Relaxed crystal structures

MgFe12Sn12 (P6/mmm), relaxed in r2SCAN:
{"group": "P6/mmm", "cell": {"a": 5.338, "c": 18.066}, "sites": [["Mg", "1a", 0, 0, 0], ["Fe", "6i", 0.5, 0, 0.1249], ["Fe", "6i", 0.5, 0, 0.3759], ["Sn", "2c", "1/3", "2/3", 0], ["Sn", "4h", "1/3", "2/3", 0.2517], ["Sn", "2d", "1/3", "2/3", 0.5], ["Sn", "2e", 0, 0, 0.1611], ["Sn", "2e", 0, 0, 0.3671]]}

Fe2RuRh3Sn2 (Pn-3m), relaxed in r2SCAN:
{"group": "Pn-3m", "origin": 2, "cell": {"a": 6.207}, "sites": [["Ru", "2a", 0.25, 0.25, 0.25], ["Rh", "6d", 0.25, 0.75, 0.75], ["Sn", "4b", 0, 0, 0], ["Fe", "4c", 0.5, 0.5, 0.5]]}

Fe2MnSn (P4/mmm), relaxed in r2SCAN:
{"group": "P4/mmm", "cell": {"a": 3.805, "c": 3.996}, "sites": [["Sn", "1a", 0, 0, 0], ["Mn", "1c", 0.5, 0.5, 0], ["Fe", "2e", 0, 0.5, 0.5]]}

Mn3Fe9Sn8 (R-3m), relaxed in r2SCAN:
{"group": "R-3m", "cell": {"a": 10.823, "c": 20.075}, "sites": [["Mn", "18h", 0.9136, 0.0864, 0.4454], ["Fe", "18h", 0.4206, 0.5794, 0.4473], ["Fe", "36i", 0.4231, 0.0798, 0.4475], ["Sn", "6c", 0, 0, 0.1063], ["Sn", "18h", 0.5025, 0.4975, 0.1043], ["Sn", "6c", 0, 0, 0.3287], ["Sn", "18h", 0.5028, 0.4972, 0.3315]]}
